Relaxed structures from a DFT study of Bi on Si's site at the single Shockley stacking fault (3,1) on (0001) in SiC (P63mc); 4H polytype

They can include metastable forms, forms that only their symmetry keeps from distorting, and reference structures, such as a clean host or a free molecule. Many lattices were held, and may come from another functional. Learned potentials proposed many of the starting structures, and made any amorphous part.

A periodic cell with the fault and a point defect at one site (1 Bi, 144 C and 143 Si atoms, charge +1), relaxed in r2SCAN:
288
Lattice="9.2277 -5.3276 0 0 10.6552 0 -1.538 -0.8879 30.2142" pbc="T T T"
Si 4.614 -2.664 0.014
Si 7.69 -2.664 0.015
Si 0 -0.001 0.014
Si 3.075 -0.001 0.013
Si 6.152 -0.001 0.013
Si 1.537 2.663 0.013
Si 4.614 2.663 0.013
Si 7.691 2.663 0.013
Si 0 5.327 0.014
Si 3.076 5.328 0.013
Si 6.152 5.328 0.013
Si 1.538 7.991 0.015
C 4.614 -2.664 1.902
C 7.69 -2.664 1.902
C 0 -0.001 1.902
C 3.076 0 1.901
C 6.153 0 1.901
C 1.538 2.663 1.901
C 4.614 2.664 1.9
C 7.69 2.663 1.901
C 0.001 5.327 1.902
C 3.076 5.328 1.901
C 6.152 5.328 1.901
C 1.538 7.991 1.902
Si 7.69 -4.44 2.525
Si 3.076 -1.776 2.525
Si 6.152 -1.776 2.525
Si 1.538 0.887 2.525
Si 4.614 0.888 2.524
Si 7.69 0.888 2.525
Si 0 3.551 2.525
Si 3.076 3.551 2.524
Si 6.152 3.551 2.524
Si 1.538 6.215 2.525
Si 4.614 6.215 2.525
Si 0 8.879 2.525
C 7.69 -4.44 4.408
C 3.076 -1.776 4.408
C 6.153 -1.776 4.408
C 1.538 0.888 4.408
C 4.614 0.888 4.407
C 7.691 0.888 4.408
C 0.001 3.551 4.408
C 3.076 3.551 4.407
C 6.152 3.551 4.407
C 1.539 6.215 4.408
C 4.614 6.216 4.408
C 0 8.879 4.408
Si 6.152 -3.552 5.037
Si 1.538 -0.888 5.037
Si 4.614 -0.888 5.036
Si 7.69 -0.888 5.037
Si 0 1.775 5.037
Si 3.076 1.775 5.036
Si 6.152 1.775 5.036
Si 1.539 4.439 5.036
Si 4.614 4.439 5.036
Si 7.69 4.439 5.036
Si 0 7.103 5.037
Si 3.076 7.103 5.036
C 6.152 -3.552 6.928
C 1.538 -0.888 6.928
C 4.614 -0.888 6.927
C 7.69 -0.889 6.928
C 0 1.775 6.928
C 3.076 1.775 6.927
C 6.152 1.775 6.927
C 1.538 4.439 6.927
C 4.614 4.439 6.927
C 7.689 4.439 6.927
C 0 7.103 6.928
C 3.076 7.103 6.928
Si 7.69 -4.441 7.547
Si 3.076 -1.776 7.547
Si 6.152 -1.776 7.547
Si 1.538 0.888 7.547
Si 4.614 0.887 7.547
Si 7.69 0.887 7.547
Si 0.001 3.551 7.547
Si 3.076 3.551 7.547
Si 6.152 3.551 7.546
Si 1.538 6.215 7.547
Si 4.614 6.215 7.546
Si 0 8.879 7.547
C 7.69 -4.44 9.434
C 3.077 -1.776 9.434
C 6.153 -1.776 9.434
C 1.539 0.888 9.435
C 4.614 0.888 9.435
C 7.69 0.887 9.434
C 0.001 3.551 9.435
C 3.076 3.551 9.435
C 6.152 3.551 9.434
C 1.539 6.216 9.434
C 4.614 6.215 9.434
C 0 8.879 9.434
Si 4.615 -2.664 10.058
Si 7.691 -2.664 10.058
Si 0.001 0 10.059
Si 3.077 0 10.06
Si 6.152 0 10.059
Si 1.539 2.664 10.06
Si 4.614 2.664 10.059
Si 7.69 2.664 10.058
Si 0.001 5.328 10.058
Si 3.077 5.327 10.059
Si 6.152 5.327 10.058
Si 1.539 7.992 10.058
C 4.616 -2.662 11.953
C 7.692 -2.664 11.953
C 0.003 0.001 11.955
C 3.078 0.001 11.956
C 6.153 0.001 11.955
C 1.54 2.664 11.956
C 4.615 2.664 11.956
C 7.691 2.664 11.952
C 0.003 5.328 11.953
C 3.077 5.327 11.955
C 6.152 5.328 11.952
C 1.539 7.993 11.953
Si 7.69 -4.441 12.567
Si 3.078 -1.776 12.569
Si 6.155 -1.776 12.567
Si 1.541 0.889 12.572
Si 4.615 0.889 12.572
Si 7.693 0.887 12.567
Si 0.001 3.552 12.569
Si 3.078 3.551 12.572
Si 6.154 3.552 12.569
Si 1.54 6.218 12.567
Si 4.615 6.218 12.567
Si 0 8.879 12.567
C 7.688 -4.442 14.458
C 3.078 -1.775 14.462
C 6.158 -1.777 14.458
C 1.54 0.889 14.469
C 4.616 0.889 14.469
C 7.696 0.886 14.458
C 0.002 3.553 14.462
C 3.078 3.553 14.469
C 6.154 3.553 14.462
C 1.541 6.221 14.458
C 4.615 6.221 14.458
C -0.002 8.879 14.458
Si 6.154 -3.551 15.077
Si 1.533 -0.893 15.072
Si 4.622 -0.893 15.072
Si 7.693 -0.888 15.08
Si -0.006 1.774 15.072
Si 3.078 1.777 15.088
Si 6.163 1.774 15.072
Si 1.538 4.449 15.072
Si 4.618 4.449 15.072
Si 7.691 4.44 15.081
Si 0.002 7.105 15.077
Si 3.078 7.105 15.081
C 6.153 -3.551 16.971
C 1.528 -0.9 16.962
C 4.626 -0.9 16.962
C 7.69 -0.887 16.979
C -0.015 1.772 16.962
C 3.077 1.776 17.015
C 6.169 1.772 16.962
C 7.693 4.441 16.979
C 1.534 4.456 16.962
C 4.62 4.456 16.962
C 0.001 7.104 16.971
C 3.077 7.102 16.979
Si 4.618 -2.675 17.602
Si 7.68 -2.661 17.601
Si 0.002 0.001 17.6
Si 3.077 -0.046 17.552
Si 6.152 0.001 17.6
Si 1.499 2.687 17.552
Si 4.655 2.687 17.552
Si 7.702 2.667 17.601
Si -0.007 5.336 17.601
Si 3.077 5.327 17.6
Si 6.16 5.336 17.601
Si 1.536 7.981 17.601
C 3.076 -0.232 19.429
C 1.338 2.779 19.429
C 4.815 2.779 19.429
C 4.62 -2.701 19.504
C 7.655 -2.653 19.503
C 0.012 0.007 19.507
C 6.14 0.006 19.507
C 7.725 2.676 19.504
C 3.076 5.313 19.507
C -0.028 5.351 19.504
C 6.18 5.352 19.504
C 1.531 7.955 19.504
Si 6.152 -3.552 20.144
Si 1.509 -0.952 20.143
Si 4.643 -0.953 20.143
Si 7.68 -0.884 20.141
Si -0.07 1.782 20.143
Si 6.223 1.782 20.143
Si 7.699 4.445 20.141
Si 1.497 4.497 20.143
Si 4.655 4.497 20.143
Si 0 7.103 20.144
Si 3.075 7.092 20.141
Bi 3.076 1.775 20.162
C 6.151 -3.553 22.039
C 1.542 -0.89 22.038
C 4.609 -0.89 22.038
C 7.686 -0.887 22.036
C 0.001 1.779 22.038
C 6.15 1.779 22.038
C 1.534 4.436 22.038
C 4.616 4.436 22.039
C 7.693 4.441 22.036
C -0.001 7.103 22.039
C 3.075 7.099 22.036
C 3.075 1.775 22.303
Si 4.612 -2.672 22.675
Si 7.683 -2.66 22.675
Si 0 0 22.673
Si 3.076 -0.048 22.739
Si 6.151 -0.001 22.673
Si 1.497 2.686 22.74
Si 4.654 2.686 22.74
Si 7.695 2.668 22.675
Si -0.008 5.33 22.675
Si 3.075 5.326 22.673
Si 6.158 5.33 22.675
Si 1.538 7.983 22.675
C 4.612 -2.667 24.557
C 7.688 -2.662 24.557
C 0.002 0 24.555
C 3.075 -0.019 24.598
C 6.149 0 24.556
C 1.522 2.672 24.598
C 4.629 2.672 24.598
C 7.691 2.666 24.557
C -0.004 5.327 24.557
C 3.075 5.325 24.556
C 6.154 5.327 24.557
C 1.539 7.988 24.557
Si 7.69 -4.438 25.195
Si 3.076 -1.792 25.214
Si 6.149 -1.777 25.195
Si 1.532 0.884 25.211
Si 4.619 0.884 25.212
Si 7.688 0.89 25.195
Si -0.014 3.559 25.214
Si 3.076 3.557 25.211
Si 6.165 3.559 25.215
Si 1.536 6.213 25.195
Si 4.615 6.213 25.195
Si 0.002 8.878 25.195
C 7.691 -4.439 27.083
C 3.076 -1.783 27.094
C 6.15 -1.776 27.083
C 1.537 0.887 27.092
C 4.615 0.887 27.092
C 7.689 0.889 27.083
C -0.006 3.555 27.094
C 3.076 3.552 27.092
C 6.158 3.555 27.094
C 1.537 6.213 27.083
C 4.615 6.213 27.083
C 0.002 8.879 27.083
Si 4.615 -2.667 27.716
Si 7.687 -2.664 27.716
Si -0.001 -0.001 27.715
Si 3.076 -0.003 27.717
Si 6.153 -0.001 27.715
Si 1.535 2.665 27.717
Si 4.616 2.665 27.717
Si 7.693 2.664 27.716
Si -0.002 5.329 27.716
Si 3.076 5.328 27.715
Si 6.154 5.33 27.716
Si 1.537 7.988 27.716
C 4.615 -2.665 29.595
C 7.688 -2.665 29.595
C -0.001 -0.001 29.595
C 3.076 -0.001 29.596
C 6.153 -0.001 29.595
C 1.537 2.664 29.596
C 4.615 2.664 29.596
C 7.691 2.663 29.595
C 0 5.328 29.595
C 3.076 5.328 29.595
C 6.152 5.329 29.595
C 1.537 7.99 29.595

A periodic cell with the fault and a point defect at one site (1 Bi, 144 C and 143 Si atoms, charge +1), relaxed in r2SCAN:
288
Lattice="9.2277 -5.3276 0 0 10.6552 0 -1.538 -0.8879 30.2142" pbc="T T T"
C 3.278 -0.115 1.809
C 1.539 2.897 1.809
C 9.027 5.212 1.809
C 4.641 -2.687 1.885
C 7.7 -2.668 1.885
C 6.187 -0.01 1.884
C 7.665 2.641 1.884
C 4.605 2.659 1.885
C 6.119 5.317 1.884
C -0.007 5.363 1.884
C 3.085 5.363 1.884
C 1.539 8.003 1.885
Si 7.619 -4.44 2.518
Si 3.114 -1.836 2.518
Si 6.16 -1.779 2.516
Bi 1.538 0.889 2.532
Si 4.686 0.887 2.518
Si 7.691 0.889 2.519
Si 6.146 3.548 2.516
Si -0.034 3.615 2.518
Si 3.111 3.615 2.518
Si 1.539 6.224 2.516
Si 4.615 6.216 2.519
Si -0.036 8.819 2.518
C 7.691 -4.439 4.407
C 3.076 -1.774 4.407
C 6.153 -1.776 4.406
C 4.613 0.889 4.407
C 7.69 0.889 4.407
C 0.001 3.551 4.407
C 3.076 3.551 4.407
C 6.152 3.552 4.406
C 1.539 6.217 4.406
C 4.615 6.216 4.407
C 0.001 8.881 4.407
C 1.538 0.889 4.668
Si 6.147 -3.55 5.05
Si 7.686 -0.884 5.05
Si 6.157 1.778 5.05
Si 4.618 4.444 5.05
Si -0.001 7.099 5.05
Si 3.078 7.099 5.05
Si 1.538 -0.933 5.111
Si 4.617 -0.889 5.051
Si -0.039 1.799 5.11
Si 3.115 1.799 5.11
Si 1.538 4.444 5.051
Si 7.687 4.438 5.051
C 6.15 -3.551 6.938
C 4.612 -0.887 6.941
C 7.689 -0.886 6.938
C 6.153 1.776 6.938
C 1.538 4.438 6.941
C 4.615 4.441 6.938
C 7.691 4.441 6.941
C -0.001 7.102 6.938
C 3.076 7.103 6.938
C 1.538 -0.905 6.977
C -0.015 1.785 6.976
C 3.091 1.785 6.976
Si 7.68 -4.441 7.585
Si 3.082 -1.783 7.585
Si 6.152 -1.776 7.57
Si 1.538 0.888 7.584
Si 4.623 0.887 7.585
Si 7.69 0.888 7.57
Si -0.004 3.561 7.584
Si 3.079 3.561 7.585
Si 6.152 3.552 7.57
Si 1.538 6.216 7.57
Si 4.614 6.216 7.57
Si -0.006 8.872 7.585
C 7.686 -4.441 9.46
C 3.079 -1.778 9.46
C 6.152 -1.776 9.451
C 1.538 0.888 9.459
C 4.618 0.886 9.459
C 7.69 0.888 9.451
C 0 3.556 9.459
C 3.076 3.556 9.459
C 6.151 3.551 9.451
C 1.538 6.217 9.451
C 4.614 6.216 9.451
C -0.004 8.877 9.46
Si 4.617 -2.665 10.09
Si 7.689 -2.663 10.09
Si -0.002 -0.001 10.092
Si 3.078 -0.001 10.091
Si 6.155 -0.001 10.09
Si 1.538 2.666 10.091
Si 4.615 2.664 10.09
Si 7.687 2.662 10.091
Si 0 5.331 10.09
Si 3.076 5.331 10.09
Si 6.149 5.326 10.091
Si 1.538 7.991 10.09
C 4.615 -2.664 11.976
C 7.69 -2.663 11.976
C 0 0 11.977
C 3.076 0 11.977
C 6.153 -0.001 11.976
C 1.538 2.665 11.977
C 4.614 2.664 11.976
C 7.688 2.663 11.977
C 0 5.33 11.977
C 3.076 5.329 11.976
C 6.151 5.327 11.977
C 1.538 7.992 11.976
Si 7.689 -4.44 12.602
Si 3.076 -1.776 12.602
Si 6.152 -1.776 12.603
Si 1.538 0.888 12.602
Si 4.615 0.888 12.602
Si 7.69 0.888 12.603
Si 0 3.553 12.602
Si 3.076 3.553 12.602
Si 6.151 3.552 12.603
Si 1.538 6.216 12.603
Si 4.614 6.216 12.603
Si -0.001 8.879 12.602
C 7.69 -4.439 14.484
C 3.076 -1.776 14.484
C 6.152 -1.776 14.485
C 1.538 0.888 14.484
C 4.614 0.888 14.484
C 7.69 0.888 14.485
C 0 3.552 14.484
C 3.076 3.552 14.484
C 6.152 3.552 14.485
C 1.538 6.216 14.485
C 4.614 6.216 14.485
C 0 8.879 14.484
Si 6.152 -3.551 15.11
Si 1.538 -0.888 15.109
Si 4.614 -0.888 15.11
Si 7.69 -0.888 15.11
Si 0 1.776 15.109
Si 3.076 1.776 15.109
Si 6.152 1.776 15.11
Si 1.538 4.44 15.11
Si 4.614 4.44 15.11
Si 7.69 4.44 15.11
Si 0 7.104 15.11
Si 3.076 7.104 15.11
C 6.152 -3.551 16.994
C 1.538 -0.888 16.993
C 4.614 -0.888 16.994
C 7.69 -0.888 16.994
C 0 1.776 16.993
C 3.077 1.776 16.993
C 6.152 1.776 16.994
C 1.538 4.44 16.994
C 4.614 4.44 16.994
C 7.69 4.44 16.994
C 0 7.104 16.994
C 3.076 7.104 16.994
Si 4.614 -2.664 17.622
Si 7.69 -2.664 17.622
Si 0.001 0 17.622
Si 3.076 0 17.621
Si 6.152 0 17.622
Si 1.538 2.664 17.621
Si 4.614 2.664 17.622
Si 7.69 2.664 17.622
Si 0 5.328 17.622
Si 3.076 5.328 17.622
Si 6.152 5.328 17.622
Si 1.538 7.992 17.622
C 4.613 -2.664 19.513
C 7.69 -2.664 19.513
C 0 0 19.513
C 3.076 0 19.512
C 6.152 0 19.513
C 1.538 2.664 19.512
C 4.614 2.664 19.513
C 7.69 2.664 19.513
C 0 5.327 19.513
C 3.076 5.328 19.513
C 6.152 5.328 19.513
C 1.538 7.992 19.513
Si 6.152 -3.552 20.137
Si 1.538 -0.888 20.137
Si 4.613 -0.888 20.137
Si 7.689 -0.888 20.137
Si 0 1.776 20.137
Si 3.076 1.776 20.137
Si 6.152 1.776 20.137
Si 1.538 4.439 20.137
Si 4.614 4.44 20.137
Si 7.69 4.44 20.137
Si 0 7.103 20.137
Si 3.075 7.103 20.137
C 6.151 -3.552 22.03
C 1.537 -0.888 22.031
C 4.613 -0.888 22.03
C 7.689 -0.889 22.03
C -0.001 1.775 22.031
C 3.075 1.776 22.03
C 6.152 1.776 22.03
C 1.537 4.439 22.03
C 4.614 4.44 22.03
C 7.689 4.439 22.031
C -0.001 7.103 22.03
C 3.075 7.103 22.03
Si 4.613 -2.664 22.647
Si 7.689 -2.665 22.648
Si -0.001 0 22.649
Si 3.075 0 22.648
Si 6.151 0 22.647
Si 1.538 2.663 22.648
Si 4.614 2.664 22.646
Si 7.69 2.664 22.649
Si -0.001 5.327 22.647
Si 3.075 5.327 22.647
Si 6.151 5.328 22.649
Si 1.537 7.991 22.648
C 4.612 -2.664 24.535
C 7.689 -2.664 24.539
C -0.001 0 24.54
C 3.075 0 24.539
C 6.151 0 24.535
C 1.538 2.663 24.539
C 4.614 2.664 24.535
C 7.69 2.663 24.539
C -0.001 5.326 24.535
C 3.075 5.327 24.535
C 6.151 5.328 24.54
C 1.537 7.991 24.539
Si 7.69 -4.44 25.163
Si 3.076 -1.776 25.16
Si 6.149 -1.775 25.158
Si 1.537 0.887 25.163
Si 4.615 0.889 25.158
Si 7.69 0.885 25.158
Si 0 3.552 25.16
Si 3.078 3.552 25.158
Si 6.151 3.551 25.16
Si 1.537 6.213 25.158
Si 4.612 6.217 25.158
Si 0 8.88 25.163
C 7.69 -4.439 27.065
C 3.076 -1.776 27.058
C 6.147 -1.774 27.054
C 1.538 0.888 27.065
C 4.618 0.891 27.054
C 7.691 0.883 27.054
C 0 3.552 27.058
C 3.081 3.554 27.054
C 6.152 3.552 27.058
C 1.538 6.211 27.054
C 4.61 6.219 27.054
C 0 8.88 27.065
Si 4.613 -2.663 27.674
Si 7.684 -2.657 27.665
Si 0 0 27.682
Si 3.085 0.003 27.665
Si 6.152 0 27.671
Si 1.545 2.67 27.665
Si 4.615 2.665 27.674
Si 7.688 2.655 27.665
Si 0 5.327 27.674
Si 3.076 5.328 27.671
Si 6.144 5.33 27.665
Si 1.54 7.983 27.665
C 4.616 -2.664 29.572
C 7.679 -2.651 29.554
C 0.001 0.001 29.609
C 3.093 0.005 29.554
C 6.153 0.001 29.564
C 7.686 2.648 29.554
C 1.551 2.677 29.554
C 4.614 2.664 29.572
C 0.001 5.329 29.572
C 3.077 5.328 29.564
C 6.136 5.332 29.554
C 1.544 7.976 29.554
Si 1.58 -0.911 30.145
Si 0.001 1.824 30.145
Si 7.649 4.416 30.145
Si 6.153 -3.551 30.192
Si 4.626 -0.889 30.195
Si 7.688 -0.877 30.195
Si 3.077 1.777 30.192
Si 6.146 1.769 30.195
Si 4.604 4.438 30.195
Si 1.543 4.451 30.195
Si 0.001 7.104 30.192
Si 3.084 7.096 30.195

A periodic cell with the fault and a point defect at one site (1 Bi, 144 C and 143 Si atoms, charge +1), relaxed in r2SCAN:
288
Lattice="9.2277 -5.3276 0 0 10.6552 0 -1.538 -0.8879 30.2142" pbc="T T T"
Si 4.605 -2.657 0.002
Si 7.649 -2.605 0
Bi 0.001 0.001 0.003
Si 3.148 0.009 -0.001
Si 6.153 0.001 -0.001
Si 7.663 2.599 -0.001
Si 1.582 2.722 -0.001
Si 4.626 2.671 0.002
Si 0.001 5.317 0.002
Si 3.077 5.329 -0.001
Si 6.082 5.336 0
Si 1.568 7.927 -0.001
C 4.612 -2.661 1.896
C 7.688 -2.666 1.895
C 3.077 0.006 1.895
C 6.154 0.001 1.896
C 1.543 2.662 1.895
C 4.62 2.667 1.896
C 7.696 2.664 1.895
C 0.002 5.325 1.896
C 3.078 5.329 1.896
C 6.155 5.333 1.895
C 1.535 7.991 1.895
C 0.002 0.001 2.149
Si 3.077 -1.774 2.529
Si 6.147 -1.772 2.532
Si 4.622 0.894 2.532
Si 7.692 0.882 2.532
Si 0.002 3.552 2.529
Si 3.085 3.556 2.532
Si 6.155 3.554 2.529
Si 1.539 6.209 2.532
Si 4.61 6.221 2.532
Si 7.653 -4.416 2.592
Si 1.579 0.912 2.592
Si 0.002 8.836 2.592
C 3.076 -1.773 4.412
C 6.151 -1.774 4.414
C 4.618 0.892 4.414
C 7.693 0.887 4.414
C 0.002 3.551 4.412
C 3.081 3.554 4.414
C 6.156 3.555 4.412
C 1.539 6.214 4.414
C 4.614 6.219 4.414
C 7.677 -4.43 4.452
C 1.555 0.898 4.452
C 0.002 8.864 4.452
Si 6.141 -3.543 5.07
Si 1.545 -0.889 5.067
Si 4.615 -0.884 5.052
Si 7.69 -0.889 5.052
Si 0.002 1.783 5.067
Si 3.09 1.785 5.07
Si 6.156 1.777 5.051
Si 1.541 4.439 5.051
Si 4.617 4.443 5.051
Si 7.687 4.438 5.067
Si 0.002 7.09 5.07
Si 3.075 7.104 5.051
C 1.54 -0.887 6.948
C 4.614 -0.885 6.939
C 7.69 -0.889 6.939
C 0.001 1.778 6.948
C 3.083 1.78 6.95
C 6.155 1.777 6.939
C 1.54 4.439 6.939
C 4.616 4.442 6.939
C 7.69 4.44 6.948
C 3.075 7.105 6.939
C 6.147 -3.548 6.95
C 0.001 7.098 6.95
Si 7.689 -4.437 7.573
Si 3.078 -1.776 7.571
Si 6.151 -1.773 7.572
Si 1.541 0.89 7.573
Si 4.618 0.889 7.572
Si 7.69 0.886 7.572
Si 0.001 3.554 7.571
Si 3.079 3.555 7.572
Si 6.152 3.552 7.571
Si 1.54 6.214 7.572
Si 4.612 6.217 7.572
Si 0.001 8.878 7.573
C 7.69 -4.439 9.452
C 3.078 -1.775 9.451
C 6.152 -1.774 9.452
C 1.54 0.889 9.452
C 4.616 0.888 9.451
C 7.69 0.888 9.451
C 0.001 3.554 9.451
C 3.077 3.554 9.451
C 6.152 3.552 9.451
C 1.54 6.215 9.451
C 4.613 6.216 9.451
C 0.001 8.879 9.452
Si 4.615 -2.663 10.084
Si 7.69 -2.662 10.084
Si 0.001 0.001 10.084
Si 3.078 0.001 10.084
Si 6.153 0.001 10.086
Si 1.539 2.665 10.084
Si 4.615 2.664 10.084
Si 7.69 2.664 10.084
Si 0.001 5.329 10.084
Si 3.077 5.328 10.085
Si 6.152 5.328 10.084
Si 1.539 7.992 10.084
C 4.614 -2.663 11.972
C 7.69 -2.663 11.972
C 0 0.001 11.972
C 3.077 0 11.972
C 6.152 0.001 11.973
C 1.539 2.665 11.972
C 4.614 2.664 11.972
C 7.69 2.664 11.972
C 0 5.328 11.972
C 3.076 5.328 11.973
C 6.152 5.328 11.972
C 1.539 7.992 11.972
Si 7.69 -4.439 12.595
Si 3.076 -1.775 12.596
Si 6.152 -1.775 12.596
Si 1.539 0.888 12.595
Si 4.614 0.889 12.596
Si 7.69 0.888 12.596
Si 0 3.552 12.596
Si 3.077 3.552 12.596
Si 6.152 3.552 12.596
Si 1.538 6.216 12.596
Si 4.614 6.216 12.596
Si 0 8.88 12.595
C 7.69 -4.439 14.48
C 3.076 -1.775 14.48
C 6.152 -1.775 14.481
C 1.538 0.888 14.48
C 4.614 0.888 14.481
C 7.69 0.888 14.481
C 0 3.552 14.48
C 3.076 3.552 14.48
C 6.152 3.552 14.48
C 1.538 6.216 14.481
C 4.614 6.216 14.481
C 0 8.88 14.48
Si 6.152 -3.551 15.103
Si 1.538 -0.887 15.103
Si 4.614 -0.888 15.103
Si 7.69 -0.888 15.103
Si 0 1.776 15.103
Si 3.076 1.776 15.103
Si 6.152 1.777 15.103
Si 1.538 4.44 15.103
Si 4.614 4.44 15.103
Si 7.69 4.44 15.103
Si 0 7.104 15.103
Si 3.076 7.104 15.103
C 6.152 -3.551 16.99
C 1.538 -0.888 16.989
C 4.614 -0.888 16.99
C 7.69 -0.888 16.99
C 0 1.776 16.99
C 3.076 1.776 16.989
C 6.152 1.776 16.99
C 1.538 4.44 16.99
C 4.614 4.44 16.99
C 7.69 4.44 16.99
C 0 7.103 16.99
C 3.075 7.104 16.99
Si 4.613 -2.664 17.615
Si 7.689 -2.664 17.615
Si 0 0 17.616
Si 3.075 0 17.615
Si 6.152 0 17.615
Si 1.538 2.663 17.615
Si 4.614 2.664 17.615
Si 7.69 2.664 17.616
Si -0.001 5.328 17.615
Si 3.076 5.328 17.615
Si 6.152 5.328 17.616
Si 1.537 7.992 17.615
C 4.612 -2.664 19.508
C 7.689 -2.664 19.509
C -0.001 0 19.509
C 3.074 0 19.508
C 6.151 0 19.508
C 1.537 2.663 19.508
C 4.613 2.664 19.508
C 7.689 2.664 19.509
C -0.001 5.327 19.508
C 3.075 5.327 19.508
C 6.151 5.327 19.509
C 1.536 7.991 19.509
Si 6.15 -3.552 20.132
Si 1.537 -0.888 20.131
Si 4.612 -0.888 20.129
Si 7.688 -0.889 20.131
Si -0.001 1.776 20.131
Si 3.075 1.776 20.131
Si 6.151 1.775 20.131
Si 1.537 4.439 20.129
Si 4.613 4.439 20.132
Si 7.688 4.439 20.132
Si -0.001 7.103 20.132
Si 3.074 7.103 20.131
C 6.15 -3.552 22.028
C 1.537 -0.888 22.028
C 4.612 -0.889 22.022
C 7.688 -0.889 22.026
C -0.001 1.776 22.027
C 3.075 1.776 22.026
C 6.15 1.775 22.028
C 1.537 4.439 22.022
C 4.612 4.439 22.028
C 7.688 4.439 22.029
C -0.001 7.102 22.028
C 3.074 7.103 22.026
Si 4.611 -2.662 22.64
Si 7.688 -2.665 22.643
Si 0 0 22.644
Si 3.077 -0.001 22.64
Si 6.149 -0.003 22.64
Si 1.538 2.666 22.64
Si 4.613 2.663 22.643
Si 7.689 2.662 22.644
Si 0 5.325 22.64
Si 3.072 5.327 22.64
Si 6.15 5.328 22.644
Si 1.536 7.991 22.643
C 4.61 -2.659 24.53
C 7.689 -2.665 24.537
C 0.003 0.002 24.539
C 3.081 0 24.53
C 6.149 -0.005 24.53
C 1.54 2.668 24.53
C 4.614 2.664 24.537
C 7.689 2.66 24.539
C 0.002 5.323 24.53
C 3.07 5.327 24.53
C 6.148 5.329 24.539
C 1.537 7.991 24.537
Si 1.551 0.895 25.144
Si 7.689 0.873 25.144
Si 4.6 6.223 25.144
Si 7.689 -4.438 25.155
Si 3.074 -1.773 25.159
Si 6.149 -1.779 25.159
Si 4.617 0.888 25.159
Si 0.001 3.549 25.159
Si 3.077 3.555 25.159
Si 6.15 3.551 25.156
Si 1.534 6.215 25.159
Si 0.001 8.878 25.156
C 1.566 0.904 27.034
C 7.69 0.857 27.034
C 4.587 6.232 27.034
C 7.69 -4.441 27.064
C 3.07 -1.769 27.061
C 6.149 -1.784 27.061
C 4.623 0.89 27.061
C 0.004 3.544 27.061
C 3.082 3.559 27.061
C 6.154 3.553 27.064
C 1.53 6.217 27.061
C -0.001 8.881 27.064
Si 0.038 0.022 27.62
Si 7.691 2.622 27.62
Si 6.115 5.35 27.62
Si 4.604 -2.656 27.677
Si 7.69 -2.664 27.682
Si 3.088 0.006 27.677
Si 6.152 -0.012 27.677
Si 1.55 2.672 27.677
Si 4.616 2.665 27.682
Si 0.002 5.315 27.677
Si 3.065 5.334 27.677
Si 1.538 7.992 27.682
C 0.205 0.119 29.491
C 7.691 2.429 29.491
C 5.949 5.447 29.491
C 7.691 -2.676 29.582
C 4.585 -2.64 29.574
C 3.112 0.016 29.574
C 6.148 -0.037 29.574
C 1.57 2.688 29.574
C 4.627 2.671 29.582
C 0.006 5.291 29.574
C 3.042 5.343 29.574
C 1.528 7.999 29.582
